Relaxed structures from a DFT study of HCOOH adsorbed on bare Si(100), with buckled dimers (p(2×2))

They can include metastable forms and reference structures, such as a clean host or a free molecule. Learned potentials proposed many of the starting structures, and made any amorphous part.

A slab (CH18O2Si56), relaxed in r2SCAN+rVV10 with the first 32 atoms held:
77
Lattice="10.8715 0 0 0 10.8715 0 0 0 26" pbc="T T F"
H 0.814 0.797 5.007
H 6.227 0.815 5
H 1.92 1.904 5.007
H 7.338 1.927 5
H 3.515 3.532 5.007
H 8.969 3.509 5
H 4.622 4.638 5.007
H 10.08 4.62 5
H 6.25 6.233 5.007
H 0.791 6.251 5
H 7.356 7.339 5.007
H 1.903 7.362 5
H 3.533 8.945 5
H 8.951 8.968 5.007
H 4.644 10.056 5
H 10.057 10.074 5.007
Si 0 0 5.929
Si 5.436 0 5.929
Si 2.718 2.718 5.929
Si 8.154 2.718 5.929
Si 0 5.436 5.929
Si 5.436 5.436 5.929
Si 2.718 8.154 5.929
Si 8.154 8.154 5.929
Si 4.077 1.359 7.287
Si 9.513 1.359 7.287
Si 1.359 4.077 7.287
Si 6.795 4.077 7.287
Si 4.077 6.795 7.287
Si 9.513 6.795 7.287
Si 1.359 9.513 7.287
Si 6.795 9.513 7.287
Si 8.146 0.01 8.641
Si 5.471 2.677 8.641
Si 10.833 2.756 8.647
Si 2.709 5.444 8.64
Si 8.162 5.426 8.646
Si 0.041 8.121 8.64
Si 5.391 8.199 8.643
Si 2.732 10.858 8.648
Si 1.341 1.372 9.914
Si 4.084 4.05 9.914
Si 6.769 6.816 9.906
Si 9.536 9.505 9.914
Si 6.811 1.337 10.079
Si 9.495 4.094 10.093
Si 1.384 6.784 10.074
Si 4.063 9.53 10.106
Si 2.736 2.687 11.243
Si 5.434 5.428 11.233
Si 8.156 8.152 11.229
Si 0.027 10.85 11.249
Si 5.458 0.001 11.503
Si 8.136 2.72 11.485
Si 10.866 5.464 11.474
Si 2.718 8.137 11.5
Si 9.586 1.321 12.744
Si 1.402 4.021 12.721
Si 4.081 1.478 12.752
Si 6.656 4.079 12.762
Si 4.242 6.81 12.767
Si 9.517 6.945 12.76
Si 6.798 9.356 12.767
Si 1.238 9.504 12.755
Si 3.475 4.743 13.481
Si 7.462 6.138 13.496
Si 8.873 10.11 13.494
Si 2.28 0.434 13.828
Si 0.648 2.094 13.842
Si 5.006 3.145 14.19
Si 5.891 7.71 14.225
Si 10.463 8.572 14.21
O 0.83 1.966 15.503
C 1.842 0.921 15.717
H 3.429 1.991 16.04
H 1.35 0.109 16.256
O 2.86 1.373 16.523

A slab (CH18O2Si56), relaxed in r2SCAN+rVV10 with the first 32 atoms held:
77
Lattice="10.8715 0 0 0 10.8715 0 0 0 26" pbc="T T F"
H 0.814 0.797 5.007
H 6.227 0.815 5
H 1.92 1.904 5.007
H 7.338 1.927 5
H 3.515 3.532 5.007
H 8.969 3.509 5
H 4.622 4.638 5.007
H 10.08 4.62 5
H 6.25 6.233 5.007
H 0.791 6.251 5
H 7.356 7.339 5.007
H 1.903 7.362 5
H 3.533 8.945 5
H 8.951 8.968 5.007
H 4.644 10.056 5
H 10.057 10.074 5.007
Si 0 0 5.929
Si 5.436 0 5.929
Si 2.718 2.718 5.929
Si 8.154 2.718 5.929
Si 0 5.436 5.929
Si 5.436 5.436 5.929
Si 2.718 8.154 5.929
Si 8.154 8.154 5.929
Si 4.077 1.359 7.287
Si 9.513 1.359 7.287
Si 1.359 4.077 7.287
Si 6.795 4.077 7.287
Si 4.077 6.795 7.287
Si 9.513 6.795 7.287
Si 1.359 9.513 7.287
Si 6.795 9.513 7.287
Si 8.146 0.01 8.641
Si 5.473 2.676 8.638
Si 10.834 2.756 8.647
Si 2.709 5.444 8.641
Si 8.162 5.426 8.647
Si 0.042 8.12 8.638
Si 5.389 8.2 8.644
Si 2.732 10.857 8.651
Si 1.344 1.375 9.918
Si 4.088 4.05 9.909
Si 6.768 6.816 9.906
Si 9.539 9.504 9.911
Si 6.806 1.334 10.077
Si 9.496 4.094 10.094
Si 1.386 6.789 10.075
Si 4.061 9.528 10.112
Si 2.746 2.69 11.243
Si 5.432 5.43 11.234
Si 8.156 8.153 11.226
Si 0.029 10.848 11.248
Si 5.451 0.005 11.508
Si 8.123 2.725 11.478
Si 10.867 5.472 11.471
Si 2.716 8.137 11.512
Si 9.557 1.305 12.726
Si 1.416 4.037 12.707
Si 4.081 1.481 12.77
Si 6.639 4.068 12.764
Si 4.231 6.789 12.776
Si 9.513 6.947 12.759
Si 6.791 9.352 12.763
Si 1.24 9.512 12.771
Si 3.481 4.718 13.535
Si 7.458 6.124 13.485
Si 8.864 10.096 13.506
Si 2.209 0.511 13.815
Si 0.561 2.174 13.807
Si 5.027 3.118 14.235
Si 5.89 7.699 14.217
Si 10.463 8.569 14.219
O 2 0.704 15.492
C 1.12 1.827 15.67
O 1.833 2.951 16.104
H 0.351 1.528 16.39
H 2.401 2.677 16.837

A slab (CH18O2Si56), relaxed in r2SCAN+rVV10 with the first 32 atoms held:
77
Lattice="10.8715 0 0 0 10.8715 0 0 0 26" pbc="T T F"
H 0.814 0.797 5.007
H 6.227 0.815 5
H 1.92 1.904 5.007
H 7.338 1.927 5
H 3.515 3.532 5.007
H 8.969 3.509 5
H 4.622 4.638 5.007
H 10.08 4.62 5
H 6.25 6.233 5.007
H 0.791 6.251 5
H 7.356 7.339 5.007
H 1.903 7.362 5
H 3.533 8.945 5
H 8.951 8.968 5.007
H 4.644 10.056 5
H 10.057 10.074 5.007
Si 0 0 5.929
Si 5.436 0 5.929
Si 2.718 2.718 5.929
Si 8.154 2.718 5.929
Si 0 5.436 5.929
Si 5.436 5.436 5.929
Si 2.718 8.154 5.929
Si 8.154 8.154 5.929
Si 4.077 1.359 7.287
Si 9.513 1.359 7.287
Si 1.359 4.077 7.287
Si 6.795 4.077 7.287
Si 4.077 6.795 7.287
Si 9.513 6.795 7.287
Si 1.359 9.513 7.287
Si 6.795 9.513 7.287
Si 8.143 0.011 8.639
Si 5.467 2.679 8.642
Si 10.836 2.755 8.648
Si 2.708 5.443 8.641
Si 8.165 5.427 8.645
Si 0.041 8.118 8.64
Si 5.389 8.202 8.643
Si 2.733 10.858 8.65
Si 1.349 1.376 9.919
Si 4.082 4.052 9.919
Si 6.773 6.821 9.899
Si 9.535 9.503 9.909
Si 6.804 1.335 10.076
Si 9.499 4.095 10.093
Si 1.383 6.782 10.077
Si 4.061 9.529 10.111
Si 5.437 5.439 11.223
Si 8.158 8.153 11.228
Si 0.028 10.847 11.239
Si 2.742 2.687 11.262
Si 5.454 0.002 11.508
Si 8.127 2.725 11.471
Si 0 5.459 11.482
Si 2.718 8.131 11.505
Si 9.567 1.311 12.716
Si 1.404 4.017 12.745
Si 4.092 1.481 12.777
Si 6.644 4.077 12.75
Si 4.238 6.793 12.768
Si 9.516 6.942 12.758
Si 6.789 9.349 12.767
Si 1.23 9.5 12.753
Si 3.493 4.716 13.502
Si 7.459 6.129 13.486
Si 8.862 10.105 13.49
Si 2.272 0.434 13.818
Si 0.618 2.077 13.824
Si 5.032 3.133 14.223
Si 5.887 7.699 14.224
Si 10.456 8.572 14.212
O 0.725 1.868 15.492
C 1.802 0.904 15.682
H 1.383 0.092 16.287
O 2.895 1.507 16.297
H 2.616 1.839 17.16

A slab (CH18O2Si56), relaxed in r2SCAN+rVV10 with the first 32 atoms held:
77
Lattice="10.8715 0 0 0 10.8715 0 0 0 26" pbc="T T F"
H 0.814 0.797 5.007
H 6.227 0.815 5
H 1.92 1.904 5.007
H 7.338 1.927 5
H 3.515 3.532 5.007
H 8.969 3.509 5
H 4.622 4.638 5.007
H 10.08 4.62 5
H 6.25 6.233 5.007
H 0.791 6.251 5
H 7.356 7.339 5.007
H 1.903 7.362 5
H 3.533 8.945 5
H 8.951 8.968 5.007
H 4.644 10.056 5
H 10.057 10.074 5.007
Si 0 0 5.929
Si 5.436 0 5.929
Si 2.718 2.718 5.929
Si 8.154 2.718 5.929
Si 0 5.436 5.929
Si 5.436 5.436 5.929
Si 2.718 8.154 5.929
Si 8.154 8.154 5.929
Si 4.077 1.359 7.287
Si 9.513 1.359 7.287
Si 1.359 4.077 7.287
Si 6.795 4.077 7.287
Si 4.077 6.795 7.287
Si 9.513 6.795 7.287
Si 1.359 9.513 7.287
Si 6.795 9.513 7.287
Si 8.142 0.008 8.645
Si 5.485 2.668 8.636
Si 10.829 2.762 8.646
Si 2.71 5.445 8.644
Si 8.171 5.424 8.643
Si 0.04 8.11 8.642
Si 5.39 8.201 8.644
Si 2.725 10.865 8.646
Si 1.338 1.383 9.913
Si 4.098 4.04 9.892
Si 6.771 6.806 9.895
Si 9.525 9.486 9.91
Si 6.818 1.34 10.097
Si 9.497 4.099 10.103
Si 1.377 6.779 10.092
Si 4.059 9.545 10.098
Si 2.713 2.725 11.234
Si 5.439 5.419 11.203
Si 8.133 8.149 11.234
Si 10.862 10.869 11.232
Si 5.424 0.028 11.511
Si 8.151 2.72 11.505
Si 0.016 5.433 11.507
Si 2.714 8.163 11.491
Si 1.423 3.961 12.749
Si 4.217 6.757 12.677
Si 9.671 1.381 12.769
Si 4.088 1.549 12.781
Si 6.623 4.054 12.76
Si 9.521 6.941 12.752
Si 6.799 9.404 12.759
Si 1.218 9.525 12.757
Si 2.031 0.724 13.481
Si 7.481 6.085 13.466
Si 8.867 10.195 13.51
Si 3.331 4.887 13.797
Si 5.885 7.676 14.105
Si 0.473 2.304 14.183
Si 10.432 8.601 14.208
Si 4.993 3.186 14.278
O 2.699 5.409 15.42
H 4.428 7.328 15.569
C 2.824 6.323 16.265
O 3.672 7.27 16.307
H 2.115 6.322 17.096

A slab (CH18O2Si56), relaxed in r2SCAN+rVV10 with the first 32 atoms held:
77
Lattice="10.8715 0 0 0 10.8715 0 0 0 26" pbc="T T F"
H 0.814 0.797 5.007
H 6.227 0.815 5
H 1.92 1.904 5.007
H 7.338 1.927 5
H 3.515 3.532 5.007
H 8.969 3.509 5
H 4.622 4.638 5.007
H 10.08 4.62 5
H 6.25 6.233 5.007
H 0.791 6.251 5
H 7.356 7.339 5.007
H 1.903 7.362 5
H 3.533 8.945 5
H 8.951 8.968 5.007
H 4.644 10.056 5
H 10.057 10.074 5.007
Si 0 0 5.929
Si 5.436 0 5.929
Si 2.718 2.718 5.929
Si 8.154 2.718 5.929
Si 0 5.436 5.929
Si 5.436 5.436 5.929
Si 2.718 8.154 5.929
Si 8.154 8.154 5.929
Si 4.077 1.359 7.287
Si 9.513 1.359 7.287
Si 1.359 4.077 7.287
Si 6.795 4.077 7.287
Si 4.077 6.795 7.287
Si 9.513 6.795 7.287
Si 1.359 9.513 7.287
Si 6.795 9.513 7.287
Si 8.143 0.002 8.648
Si 5.478 2.683 8.646
Si 10.827 2.762 8.636
Si 2.715 5.449 8.648
Si 8.173 5.417 8.637
Si 0.035 8.113 8.646
Si 5.388 8.201 8.637
Si 2.722 10.867 8.648
Si 1.328 1.388 9.906
Si 4.092 4.055 9.926
Si 6.779 6.81 9.877
Si 9.535 9.495 9.931
Si 6.815 1.341 10.085
Si 9.499 4.092 10.094
Si 1.378 6.777 10.086
Si 4.057 9.534 10.093
Si 0.006 0 11.248
Si 2.716 2.714 11.243
Si 5.457 5.457 11.227
Si 8.13 8.131 11.231
Si 5.409 0.037 11.489
Si 8.178 2.689 11.492
Si 0.028 5.415 11.492
Si 2.683 8.182 11.492
Si 3.999 1.476 12.749
Si 6.664 4.034 12.735
Si 4.137 6.763 12.715
Si 9.56 6.931 12.74
Si 6.825 9.454 12.717
Si 9.692 1.38 12.791
Si 1.336 3.899 12.789
Si 1.244 9.589 12.758
Si 3.4 4.685 13.48
Si 7.606 5.988 13.523
Si 8.904 10.189 13.483
Si 2.178 0.538 13.933
Si 5.94 7.649 13.94
Si 4.989 3.132 14.156
Si 10.459 8.604 14.163
Si 0.462 2.26 14.27
H 5.689 7.898 15.384
O 2.742 10.774 15.4
C 3.038 0.583 16.528
H 2.677 1.628 16.517
O 3.62 0.087 17.442

A slab (CH18O2Si56), relaxed in r2SCAN+rVV10 with the first 32 atoms held:
77
Lattice="10.8715 0 0 0 10.8715 0 0 0 26" pbc="T T F"
H 0.814 0.797 5.007
H 6.227 0.815 5
H 1.92 1.904 5.007
H 7.338 1.927 5
H 3.515 3.532 5.007
H 8.969 3.509 5
H 4.622 4.638 5.007
H 10.08 4.62 5
H 6.25 6.233 5.007
H 0.791 6.251 5
H 7.356 7.339 5.007
H 1.903 7.362 5
H 3.533 8.945 5
H 8.951 8.968 5.007
H 4.644 10.056 5
H 10.057 10.074 5.007
Si 0 0 5.929
Si 5.436 0 5.929
Si 2.718 2.718 5.929
Si 8.154 2.718 5.929
Si 0 5.436 5.929
Si 5.436 5.436 5.929
Si 2.718 8.154 5.929
Si 8.154 8.154 5.929
Si 4.077 1.359 7.287
Si 9.513 1.359 7.287
Si 1.359 4.077 7.287
Si 6.795 4.077 7.287
Si 4.077 6.795 7.287
Si 9.513 6.795 7.287
Si 1.359 9.513 7.287
Si 6.795 9.513 7.287
Si 8.143 0.01 8.646
Si 5.471 2.677 8.645
Si 10.83 2.761 8.637
Si 2.708 5.445 8.647
Si 8.164 5.428 8.645
Si 0.043 8.114 8.645
Si 5.39 8.201 8.641
Si 2.737 10.854 8.642
Si 1.346 1.377 9.887
Si 4.088 4.054 9.92
Si 6.771 6.821 9.901
Si 9.536 9.498 9.914
Si 6.803 1.334 10.091
Si 9.499 4.096 10.092
Si 1.384 6.78 10.094
Si 4.061 9.527 10.107
Si 2.727 2.685 11.231
Si 5.438 5.44 11.232
Si 8.154 8.153 11.235
Si 0.036 10.859 11.217
Si 5.434 0.002 11.517
Si 8.143 2.721 11.479
Si 0.001 5.444 11.496
Si 2.72 8.146 11.515
Si 9.611 1.312 12.701
Si 1.409 3.974 12.733
Si 4.043 1.486 12.766
Si 6.656 4.077 12.751
Si 4.234 6.793 12.775
Si 9.519 6.942 12.765
Si 6.783 9.353 12.772
Si 1.241 9.547 12.75
Si 3.481 4.716 13.515
Si 7.462 6.131 13.496
Si 8.86 10.119 13.483
Si 2.236 0.472 13.9
Si 0.531 2.168 13.969
Si 5.027 3.126 14.197
Si 5.886 7.699 14.229
Si 10.461 8.595 14.19
H 0.094 2.547 15.34
O 2.635 10.8 15.479
O 2.729 2.005 16.339
C 2.819 0.811 16.463
H 3.059 0.304 17.407
